Relaxed structures from a DFT study of B at the coincidence interface of Rh(111) with N-terminated TiN(111)

They can include metastable forms and reference structures, such as a clean host or a free molecule. Learned potentials proposed many of the starting structures, and made any amorphous part.

A periodic cell (BN52Rh96Ti39), relaxed in r2SCAN with the first 42 atoms held:
188
Lattice="10.7495 0 0 -5.3747 9.3093 0 -5.3747 3.1031 21.6533" pbc="T T T"
Ti 5.374 3.112 17.783
Ti -2.484 3.81 17.783
Ti 0.38 4.551 17.793
Ti 3.301 5.223 17.793
Ti -4.519 5.936 17.786
Ti -1.626 6.723 17.834
Ti 1.259 7.416 17.793
Ti -6.606 8.067 17.834
Ti -0.823 9.596 17.786
Ti -8.7 10.267 17.783
Ti -5.842 10.967 17.786
Ti -2.952 11.709 17.834
Ti -3.728 8.833 17.927
N 0.761 2.892 18.72
N 3.7 3.566 18.724
N -1.254 5.034 18.724
N 1.647 5.73 18.673
N -6.202 6.382 18.72
N -0.368 7.916 18.72
N 2.494 8.59 18.724
N -3.282 7.118 18.843
N -5.437 9.304 18.843
N -2.466 10.077 18.843
N -4.146 4.289 18.853
N 0.416 10.743 18.853
N -7.455 11.467 18.853
Rh -2.357 3.338 20.601
Rh 0.396 3.372 20.629
Rh 3.08 3.438 20.626
Rh -5.03 3.458 20.601
Rh -1.055 5.634 20.626
Rh -6.436 5.826 20.629
Rh -3.788 5.757 20.551
Rh -2.447 7.959 20.623
Rh 0.23 7.992 20.629
Rh -7.835 8.117 20.626
Rh -5.126 8.16 20.623
Rh -1.035 10.319 20.551
Rh -9.172 10.393 20.601
Rh -6.362 10.422 20.551
Rh -3.612 10.38 20.623
Rh 1.647 5.73 20.652
Rh 2.973 1.826 1.132
Rh 0.288 1.859 1.132
Rh 4.318 4.14 1.147
Rh -1.065 4.21 1.148
Rh 1.609 4.163 1.128
Rh -2.4 6.533 1.131
Rh 0.305 6.547 1.126
Rh 3.021 6.483 1.124
Rh 5.676 6.49 1.131
Rh -1.027 8.843 1.133
Rh 1.687 8.837 1.146
Rh 4.361 8.831 1.129
Rh 5.684 1.846 1.153
Rh 8.367 1.858 1.152
Rh 7.014 4.176 1.151
Rh -3.731 8.835 1.153
Rh -1.036 1.071 3.323
Rh 1.647 1.078 3.321
Rh 4.328 1.079 3.326
Rh 7.022 1.07 3.33
Rh -2.381 3.406 3.325
Rh 0.309 3.406 3.316
Rh 2.982 3.405 3.33
Rh 5.669 3.405 3.327
Rh -3.728 5.738 3.318
Rh -1.035 5.74 3.324
Rh 1.647 5.73 3.319
Rh 4.327 5.732 3.313
Rh -5.07 8.06 3.317
Rh -2.384 8.064 3.314
Rh 0.304 8.056 3.316
Rh 2.994 8.052 3.329
Rh -1.049 2.613 5.503
Rh 1.643 2.624 5.52
Rh 4.335 2.625 5.524
Rh 7.028 2.613 5.505
Rh -2.388 4.953 5.494
Rh 0.302 4.96 5.506
Rh 2.993 4.955 5.509
Rh 5.676 4.964 5.497
Rh -3.735 7.283 5.514
Rh -1.028 7.288 5.503
Rh 1.651 7.291 5.505
Rh 4.336 7.285 5.515
Rh -5.071 9.608 5.519
Rh -2.385 9.612 5.524
Rh 0.3 9.616 5.51
Rh 2.99 9.607 5.517
Rh 6.955 4.138 7.637
Rh 0.323 1.821 7.716
Rh 8.363 1.789 7.723
Rh 2.989 1.87 7.716
Rh 5.638 1.86 7.722
Rh -0.957 4.114 7.654
Rh 1.663 4.188 7.702
Rh 4.33 4.219 7.7
Rh 0.318 6.509 7.702
Rh 2.984 6.515 7.696
Rh 5.679 6.538 7.725
Rh -2.374 6.594 7.65
Rh -3.734 8.844 7.694
Rh -1.058 8.847 7.718
Rh 1.611 8.827 7.7
Rh 4.322 8.818 7.702
B -2.414 4.95 8.845
Rh 0.407 3.328 9.898
Rh 3.065 3.472 9.892
Rh 5.713 3.488 9.881
Rh 1.665 5.732 9.864
Rh 4.339 5.834 9.899
Rh -2.412 8.048 9.904
Rh 0.224 8.036 9.893
Rh -5.103 8.132 9.91
Rh 2.903 8.098 9.887
Rh -6.423 10.326 9.901
Rh -3.651 10.379 9.918
Rh 1.531 10.388 9.885
Rh -2.328 3.211 9.993
Rh -0.944 5.67 10.008
Rh -1.045 10.449 9.962
Rh -3.747 5.766 10.138
N -4.181 4.343 11.698
N -3.301 7.179 11.694
N -5.381 9.298 11.673
N -2.496 10.026 11.67
N 0.394 10.698 11.69
N -2.028 2.157 11.763
N 0.793 2.87 11.807
N 3.662 3.545 11.804
N 4.544 6.421 11.807
N -0.399 7.885 11.799
N 2.536 8.571 11.8
N -1.241 5.065 11.868
N 1.639 5.733 11.851
Ti 7.021 2.632 12.613
Ti 4.116 1.863 12.737
Ti -0.839 3.383 12.73
Ti 2.034 4.046 12.727
Ti 4.913 4.731 12.708
Ti 2.91 6.909 12.728
Ti -4.971 7.65 12.739
Ti -2.077 8.35 12.744
Ti 0.87 9.061 12.685
Ti -6.988 9.799 12.738
Ti -4.131 10.501 12.738
Ti -2.918 5.521 12.789
Ti 0.001 6.244 12.778
N 5.375 3.1 14.03
N -2.498 3.82 14.049
N 2.058 10.271 14.037
N 2.471 2.374 14.071
N 0.408 4.532 14.105
N 3.301 5.247 14.09
N -4.551 5.979 14.07
N -1.669 6.698 14.085
N 1.24 7.408 14.095
N -6.61 8.117 14.075
N -3.728 8.833 14.065
N -0.842 9.551 14.058
N -5.786 10.969 14.069
Ti -4.149 4.282 15.248
Ti 0.42 10.747 15.235
Ti -7.463 11.471 15.247
Ti 0.806 2.846 15.27
Ti 3.717 3.552 15.264
Ti -1.27 5.024 15.281
Ti 1.655 5.727 15.269
Ti -6.18 6.437 15.268
Ti -3.31 7.181 15.297
Ti -0.426 7.907 15.271
Ti 2.494 8.61 15.262
Ti -5.368 9.298 15.291
Ti -2.502 10.022 15.291
N 2.06 4.053 16.441
N -0.008 6.213 16.441
N 2.894 6.925 16.439
N -3.729 2.625 16.466
N -0.845 3.338 16.46
N 4.961 4.766 16.458
N -2.907 5.484 16.474
N -4.961 7.645 16.504
N -2.082 8.362 16.504
N 0.824 9.084 16.456
N -7.039 9.795 16.468
N -4.141 10.493 16.502
N -1.239 11.218 16.468

A periodic cell (BN52Rh96Ti39), relaxed in r2SCAN with the first 42 atoms held:
188
Lattice="10.7495 0 0 -5.3747 9.3093 0 -5.3747 3.1031 21.6533" pbc="T T T"
Ti 5.374 3.112 17.783
Ti -2.484 3.81 17.783
Ti 0.38 4.551 17.793
Ti 3.301 5.223 17.793
Ti -4.519 5.936 17.786
Ti -1.626 6.723 17.834
Ti 1.259 7.416 17.793
Ti -6.606 8.067 17.834
Ti -0.823 9.596 17.786
Ti -8.7 10.267 17.783
Ti -5.842 10.967 17.786
Ti -2.952 11.709 17.834
Ti -3.728 8.833 17.927
N 0.761 2.892 18.72
N 3.7 3.566 18.724
N -1.254 5.034 18.724
N 1.647 5.73 18.673
N -6.202 6.382 18.72
N -0.368 7.916 18.72
N 2.494 8.59 18.724
N -3.282 7.118 18.843
N -5.437 9.304 18.843
N -2.466 10.077 18.843
N -4.146 4.289 18.853
N 0.416 10.743 18.853
N -7.455 11.467 18.853
Rh -2.357 3.338 20.601
Rh 0.396 3.372 20.629
Rh 3.08 3.438 20.626
Rh -5.03 3.458 20.601
Rh -1.055 5.634 20.626
Rh -6.436 5.826 20.629
Rh -3.788 5.757 20.551
Rh -2.447 7.959 20.623
Rh 0.23 7.992 20.629
Rh -7.835 8.117 20.626
Rh -5.126 8.16 20.623
Rh -1.035 10.319 20.551
Rh -9.172 10.393 20.601
Rh -6.362 10.422 20.551
Rh -3.612 10.38 20.623
Rh 1.647 5.73 20.652
Rh 2.974 1.828 1.133
Rh 0.289 1.861 1.132
Rh 4.32 4.143 1.149
Rh -1.065 4.212 1.149
Rh 1.609 4.164 1.127
Rh -2.398 6.534 1.131
Rh 0.306 6.55 1.127
Rh 3.023 6.484 1.127
Rh 5.678 6.493 1.127
Rh -3.73 8.835 1.148
Rh -1.028 8.845 1.134
Rh 1.687 8.842 1.149
Rh 4.365 8.833 1.127
Rh 5.685 1.849 1.154
Rh 8.368 1.859 1.154
Rh 7.014 4.178 1.154
Rh -1.04 1.073 3.323
Rh 1.649 1.078 3.316
Rh 4.331 1.083 3.328
Rh 7.021 1.076 3.336
Rh -2.383 3.411 3.33
Rh 0.308 3.408 3.312
Rh 2.986 3.407 3.328
Rh 5.673 3.409 3.335
Rh -3.727 5.739 3.321
Rh -1.04 5.744 3.325
Rh 1.649 5.738 3.315
Rh 4.333 5.737 3.314
Rh -5.069 8.061 3.315
Rh -2.383 8.068 3.316
Rh 0.304 8.061 3.315
Rh 2.994 8.058 3.327
Rh -1.037 2.613 5.495
Rh 1.638 2.616 5.508
Rh 4.338 2.631 5.529
Rh 7.02 2.634 5.528
Rh -2.394 4.967 5.516
Rh 0.3 4.956 5.485
Rh 3.004 4.971 5.498
Rh 5.685 4.962 5.509
Rh -3.732 7.292 5.513
Rh -1.053 7.293 5.508
Rh 1.657 7.295 5.504
Rh 4.346 7.293 5.508
Rh -5.071 9.605 5.513
Rh -2.385 9.614 5.521
Rh 0.3 9.624 5.517
Rh 2.991 9.621 5.523
Rh -1.113 4.107 7.632
Rh 1.747 4.136 7.625
Rh 0.298 6.605 7.635
Rh 0.319 1.806 7.713
Rh 8.356 1.81 7.727
Rh 2.999 1.857 7.724
Rh 5.645 1.886 7.724
Rh 4.364 4.232 7.706
Rh 7.035 4.211 7.724
Rh -5.057 6.548 7.716
Rh -2.393 6.522 7.713
Rh 3.01 6.536 7.694
Rh -3.729 8.839 7.692
Rh 4.323 8.836 7.716
Rh -1.076 8.853 7.724
Rh 1.619 8.851 7.706
B 0.31 4.937 8.799
Rh -2.368 3.302 9.9
Rh 3.09 3.459 9.896
Rh 5.738 3.521 9.903
Rh -3.69 5.724 9.946
Rh 4.357 5.842 9.893
Rh -2.437 8.012 9.915
Rh 0.214 8.07 9.908
Rh 2.903 8.114 9.883
Rh -5.106 8.152 9.923
Rh -3.634 10.369 9.912
Rh 1.532 10.404 9.892
Rh 0.373 3.259 9.956
Rh -1.094 5.703 10.001
Rh 1.724 5.784 9.956
Rh -6.484 10.368 9.958
Rh -1.034 10.46 9.972
N -2.02 2.159 11.69
N -4.177 4.335 11.691
N -3.309 7.172 11.68
N -5.374 9.295 11.682
N -2.499 10.024 11.68
N 0.385 10.694 11.682
N 0.805 2.868 11.848
N 3.658 3.543 11.81
N 4.543 6.421 11.806
N -0.405 7.896 11.804
N 2.535 8.564 11.807
N -1.257 5.061 11.855
N 1.65 5.732 11.903
Ti 7.021 2.623 12.604
Ti 4.117 1.861 12.743
Ti -0.851 3.38 12.721
Ti 4.918 4.733 12.694
Ti -2.947 5.521 12.745
Ti -4.971 7.643 12.737
Ti -2.081 8.35 12.745
Ti 0.872 9.06 12.691
Ti -6.991 9.798 12.736
Ti -4.132 10.491 12.745
Ti 2.043 4.037 12.76
Ti -0.011 6.242 12.754
Ti 2.92 6.914 12.757
N 5.374 3.098 14.029
N -2.5 3.813 14.037
N 2.06 10.274 14.027
N 2.472 2.372 14.082
N 0.401 4.534 14.11
N 3.309 5.246 14.101
N -4.55 5.975 14.063
N -1.672 6.696 14.08
N 1.235 7.409 14.1
N -6.607 8.12 14.076
N -3.728 8.83 14.068
N -0.843 9.55 14.061
N -5.793 10.967 14.068
Ti -4.146 4.278 15.239
Ti 0.422 10.746 15.236
Ti -7.463 11.469 15.24
Ti 0.798 2.845 15.275
Ti 3.721 3.554 15.268
Ti -1.274 5.024 15.27
Ti 1.645 5.729 15.274
Ti -6.182 6.434 15.271
Ti -3.309 7.179 15.296
Ti -0.425 7.909 15.268
Ti 2.493 8.614 15.265
Ti -5.371 9.296 15.294
Ti -2.503 10.023 15.296
N 2.059 4.054 16.442
N -0.012 6.212 16.441
N 2.893 6.925 16.44
N -3.729 2.626 16.464
N -0.848 3.338 16.459
N 4.964 4.766 16.458
N -2.908 5.483 16.471
N -4.96 7.644 16.504
N -2.083 8.36 16.503
N 0.823 9.084 16.457
N -7.041 9.795 16.47
N -4.142 10.493 16.504
N -1.238 11.218 16.47

A periodic cell (BN52Rh95Ti39), relaxed in r2SCAN with the first 42 atoms held:
187
Lattice="10.7495 0 0 -5.3747 9.3093 0 -5.3747 3.1031 21.6533" pbc="T T T"
Ti 5.374 3.112 17.783
Ti -2.484 3.81 17.783
Ti 0.38 4.551 17.793
Ti 3.301 5.223 17.793
Ti -4.519 5.936 17.786
Ti -1.626 6.723 17.834
Ti 1.259 7.416 17.793
Ti -6.606 8.067 17.834
Ti -0.823 9.596 17.786
Ti -8.7 10.267 17.783
Ti -5.842 10.967 17.786
Ti -2.952 11.709 17.834
Ti -3.728 8.833 17.927
N 0.761 2.892 18.72
N 3.7 3.566 18.724
N -1.254 5.034 18.724
N 1.647 5.73 18.673
N -6.202 6.382 18.72
N -0.368 7.916 18.72
N 2.494 8.59 18.724
N -3.282 7.118 18.843
N -5.437 9.304 18.843
N -2.466 10.077 18.843
N -4.146 4.289 18.853
N 0.416 10.743 18.853
N -7.455 11.467 18.853
Rh -2.357 3.338 20.601
Rh 0.396 3.372 20.629
Rh 3.08 3.438 20.626
Rh -5.03 3.458 20.601
Rh -1.055 5.634 20.626
Rh -6.436 5.826 20.629
Rh -3.788 5.757 20.551
Rh -2.447 7.959 20.623
Rh 0.23 7.992 20.629
Rh -7.835 8.117 20.626
Rh -5.126 8.16 20.623
Rh -1.035 10.319 20.551
Rh -9.172 10.393 20.601
Rh -6.362 10.422 20.551
Rh -3.612 10.38 20.623
Rh 1.647 5.73 20.652
Rh 2.988 1.82 1.136
Rh 0.305 1.857 1.135
Rh 1.628 4.157 1.14
Rh -2.383 6.526 1.136
Rh 0.321 6.541 1.131
Rh 3.038 6.477 1.131
Rh 5.693 6.485 1.137
Rh -1.013 8.837 1.135
Rh 4.378 8.828 1.135
Rh 5.7 1.842 1.155
Rh 8.383 1.854 1.157
Rh 4.333 4.137 1.152
Rh -1.045 4.205 1.154
Rh 7.031 4.171 1.157
Rh -3.714 8.829 1.157
Rh 1.7 8.836 1.151
Rh -1.01 1.06 3.328
Rh 1.672 1.064 3.328
Rh 4.356 1.069 3.326
Rh 7.053 1.066 3.338
Rh -2.356 3.402 3.341
Rh 0.329 3.392 3.338
Rh 3.011 3.397 3.336
Rh 5.702 3.401 3.334
Rh -3.697 5.729 3.334
Rh -1.014 5.73 3.342
Rh 1.672 5.72 3.324
Rh 4.359 5.727 3.325
Rh -5.043 8.048 3.327
Rh 0.33 8.046 3.319
Rh 3.022 8.041 3.331
Rh -2.358 8.052 3.325
Rh -1.005 2.612 5.517
Rh 1.681 2.616 5.527
Rh 4.359 2.619 5.508
Rh 7.059 2.615 5.533
Rh -2.352 4.944 5.537
Rh 0.338 4.935 5.52
Rh 3.035 4.944 5.522
Rh 5.72 4.946 5.522
Rh -3.686 7.275 5.538
Rh -0.998 7.278 5.531
Rh 1.672 7.257 5.494
Rh 4.375 7.274 5.53
Rh -5.03 9.599 5.53
Rh -2.339 9.607 5.537
Rh 0.341 9.608 5.504
Rh 3.03 9.61 5.523
Rh -2.316 1.817 7.739
Rh 0.374 1.817 7.726
Rh 3.047 1.871 7.725
Rh 5.74 1.947 7.716
Rh -0.97 4.131 7.712
Rh -3.633 4.194 7.743
Rh 1.707 4.167 7.71
Rh 4.397 4.205 7.716
Rh -5.007 6.522 7.724
Rh -2.316 6.492 7.733
Rh 0.35 6.468 7.706
Rh 3.029 6.497 7.708
Rh -6.361 8.822 7.726
Rh -3.669 8.831 7.711
Rh -1.034 8.818 7.716
Rh 1.752 8.793 7.667
B 0.526 9.686 8.954
Rh -2.301 3.259 9.889
Rh 0.43 3.325 9.89
Rh 3.13 3.447 9.887
Rh 5.809 3.505 9.937
Rh -0.994 5.592 9.889
Rh 1.689 5.714 9.869
Rh 4.391 5.815 9.899
Rh -2.39 7.989 9.933
Rh -5.048 8.115 9.924
Rh 2.975 8.082 9.879
Rh -6.399 10.333 9.94
Rh -3.579 10.366 9.915
Rh -3.628 5.704 9.953
Rh 0.272 7.956 9.987
Rh -0.889 10.476 10.122
N -2.087 2.145 11.643
N -4.195 4.343 11.691
N -3.327 7.172 11.672
N -5.401 9.302 11.665
N -2.525 10.029 11.7
N 0.776 2.875 11.801
N 3.638 3.554 11.821
N -1.276 5.076 11.8
N 1.628 5.735 11.847
N 4.528 6.43 11.799
N -0.445 7.88 11.827
N 2.473 8.586 11.76
N 0.327 10.749 11.752
Ti 6.978 2.623 12.594
Ti -0.888 3.38 12.666
Ti 2.008 4.055 12.732
Ti 4.892 4.748 12.703
Ti -2.958 5.518 12.743
Ti -0.028 6.224 12.746
Ti 2.888 6.935 12.719
Ti -4.993 7.654 12.739
Ti 0.825 9.084 12.674
Ti -7.045 9.811 12.69
Ti -4.168 10.505 12.73
Ti 4.073 1.882 12.783
Ti -2.118 8.35 12.758
N 5.35 3.108 14.046
N -2.512 3.82 14.023
N 2.039 10.277 14.023
N -5.82 10.973 14.046
N 2.437 2.384 14.087
N 0.38 4.536 14.086
N 3.283 5.255 14.088
N -4.568 5.98 14.06
N -1.688 6.694 14.077
N 1.218 7.413 14.084
N -6.633 8.124 14.057
N -3.752 8.837 14.066
N -0.868 9.554 14.073
Ti -4.158 4.285 15.241
Ti 0.409 10.751 15.243
Ti -7.473 11.477 15.228
Ti 0.781 2.855 15.262
Ti 3.7 3.563 15.271
Ti -1.285 5.029 15.259
Ti 1.636 5.737 15.261
Ti -6.198 6.439 15.262
Ti -3.327 7.178 15.293
Ti -0.437 7.909 15.267
Ti 2.481 8.615 15.252
Ti -5.393 9.3 15.282
Ti -2.526 10.023 15.3
N 2.044 4.059 16.438
N -0.02 6.214 16.437
N 2.882 6.929 16.433
N -3.737 2.628 16.463
N -0.859 3.34 16.453
N 4.952 4.77 16.455
N -2.916 5.485 16.468
N -4.973 7.647 16.499
N -2.094 8.361 16.503
N 0.814 9.086 16.455
N -7.051 9.8 16.462
N -4.157 10.497 16.499
N -1.251 11.222 16.47

A periodic cell (BN52Rh95Ti39), relaxed in r2SCAN with the first 42 atoms held:
187
Lattice="10.7495 0 0 -5.3747 9.3093 0 -5.3747 3.1031 21.6533" pbc="T T T"
Ti 5.374 3.112 17.783
Ti -2.484 3.81 17.783
Ti 0.38 4.551 17.793
Ti 3.301 5.223 17.793
Ti -4.519 5.936 17.786
Ti -1.626 6.723 17.834
Ti 1.259 7.416 17.793
Ti -6.606 8.067 17.834
Ti -0.823 9.596 17.786
Ti -8.7 10.267 17.783
Ti -5.842 10.967 17.786
Ti -2.952 11.709 17.834
Ti -3.728 8.833 17.927
N 0.761 2.892 18.72
N 3.7 3.566 18.724
N -1.254 5.034 18.724
N 1.647 5.73 18.673
N -6.202 6.382 18.72
N -0.368 7.916 18.72
N 2.494 8.59 18.724
N -3.282 7.118 18.843
N -5.437 9.304 18.843
N -2.466 10.077 18.843
N -4.146 4.289 18.853
N 0.416 10.743 18.853
N -7.455 11.467 18.853
Rh -2.357 3.338 20.601
Rh 0.396 3.372 20.629
Rh 3.08 3.438 20.626
Rh -5.03 3.458 20.601
Rh -1.055 5.634 20.626
Rh -6.436 5.826 20.629
Rh -3.788 5.757 20.551
Rh -2.447 7.959 20.623
Rh 0.23 7.992 20.629
Rh -7.835 8.117 20.626
Rh -5.126 8.16 20.623
Rh -1.035 10.319 20.551
Rh -9.172 10.393 20.601
Rh -6.362 10.422 20.551
Rh -3.612 10.38 20.623
Rh 1.647 5.73 20.652
Rh 2.971 1.828 1.13
Rh 0.286 1.858 1.135
Rh 4.318 4.144 1.148
Rh 1.606 4.164 1.131
Rh -2.398 6.532 1.13
Rh 0.305 6.546 1.124
Rh 3.021 6.483 1.129
Rh 5.678 6.489 1.135
Rh -1.028 8.844 1.132
Rh 4.363 8.83 1.135
Rh 5.685 1.848 1.152
Rh 8.369 1.856 1.157
Rh -1.065 4.209 1.155
Rh 7.016 4.176 1.154
Rh -3.729 8.834 1.154
Rh 1.687 8.839 1.15
Rh -1.041 1.058 3.336
Rh 1.645 1.071 3.321
Rh 4.329 1.083 3.319
Rh 7.021 1.068 3.337
Rh -2.375 3.397 3.345
Rh 0.299 3.395 3.325
Rh 2.977 3.414 3.319
Rh 5.679 3.415 3.321
Rh -3.719 5.737 3.328
Rh -1.037 5.73 3.324
Rh 1.641 5.734 3.322
Rh 4.329 5.739 3.319
Rh -5.07 8.054 3.323
Rh -2.383 8.063 3.318
Rh 0.301 8.056 3.316
Rh 2.99 8.051 3.336
Rh -1.043 2.605 5.532
Rh 1.634 2.63 5.497
Rh 7.028 2.637 5.506
Rh 4.334 2.654 5.475
Rh -2.384 4.946 5.529
Rh 0.296 4.941 5.516
Rh 2.989 4.966 5.512
Rh 5.686 4.968 5.511
Rh -3.717 7.288 5.529
Rh -1.042 7.263 5.492
Rh 1.634 7.285 5.511
Rh 4.338 7.29 5.531
Rh -5.062 9.602 5.539
Rh -2.376 9.614 5.517
Rh 0.294 9.618 5.51
Rh 2.98 9.608 5.547
Rh 0.336 1.819 7.724
Rh 8.333 1.81 7.741
Rh 3.021 1.917 7.66
Rh 5.634 1.931 7.655
Rh -1.018 4.112 7.719
Rh -3.689 4.198 7.719
Rh 1.648 4.18 7.699
Rh 4.345 4.267 7.686
Rh -2.358 6.482 7.702
Rh 0.288 6.483 7.692
Rh 2.969 6.545 7.707
Rh -5.042 6.567 7.726
Rh -1.069 8.841 7.734
Rh 1.588 8.849 7.722
Rh -3.709 8.854 7.715
Rh 4.318 8.85 7.743
B -1.067 10.307 9.236
Rh -2.435 3.248 9.89
Rh 0.448 3.252 9.88
Rh 3.117 3.5 9.874
Rh 5.69 3.573 9.873
Rh -1.027 5.548 9.884
Rh -3.686 5.697 9.933
Rh 1.65 5.717 9.864
Rh 4.349 5.912 9.883
Rh -2.387 7.899 9.924
Rh 0.181 7.92 9.884
Rh -5.035 8.219 9.916
Rh 2.85 8.158 9.881
Rh -3.136 10.341 9.946
Rh 0.957 10.36 9.945
Rh -6.491 10.369 9.97
N -2.038 2.135 11.649
N -4.172 4.331 11.69
N -3.304 7.175 11.68
N -5.381 9.304 11.672
N 0.803 2.866 11.797
N 3.679 3.533 11.802
N -1.256 5.069 11.8
N 1.647 5.727 11.845
N 4.542 6.431 11.797
N -0.411 7.897 11.806
N 2.506 8.584 11.799
N -2.493 10.023 11.811
N 0.38 10.721 11.812
Ti 7.036 2.636 12.619
Ti -0.852 3.383 12.674
Ti 2.04 4.043 12.724
Ti 4.922 4.744 12.686
Ti -2.938 5.525 12.738
Ti -0.01 6.231 12.722
Ti 2.903 6.92 12.723
Ti -4.975 7.649 12.734
Ti 0.851 9.063 12.709
Ti -7.007 9.797 12.726
Ti -4.147 10.497 12.722
Ti 4.117 1.871 12.771
Ti -2.082 8.349 12.752
N 5.376 3.107 14.045
N -2.493 3.811 14.022
N 2.069 10.271 14.048
N 2.455 2.383 14.09
N 0.401 4.534 14.08
N 3.302 5.247 14.083
N -4.552 5.977 14.054
N -1.671 6.689 14.074
N 1.233 7.403 14.091
N -6.614 8.119 14.065
N -3.737 8.831 14.077
N -0.845 9.547 14.088
N -5.8 10.974 14.06
Ti -4.146 4.285 15.236
Ti -7.46 11.472 15.24
Ti 0.795 2.849 15.261
Ti 3.719 3.56 15.269
Ti -1.275 5.02 15.258
Ti 1.645 5.728 15.258
Ti -6.186 6.434 15.26
Ti -3.314 7.171 15.298
Ti -0.423 7.896 15.272
Ti 2.498 8.61 15.266
Ti -5.376 9.296 15.29
Ti -2.509 10.022 15.304
Ti 0.427 10.749 15.255
N 2.055 4.055 16.436
N -0.01 6.208 16.437
N 2.891 6.922 16.435
N -3.728 2.629 16.468
N -0.848 3.339 16.455
N 4.962 4.768 16.456
N -2.906 5.484 16.47
N -4.963 7.644 16.5
N -2.085 8.358 16.503
N 0.822 9.082 16.458
N -7.041 9.796 16.468
N -4.145 10.494 16.502
N -1.24 11.221 16.472
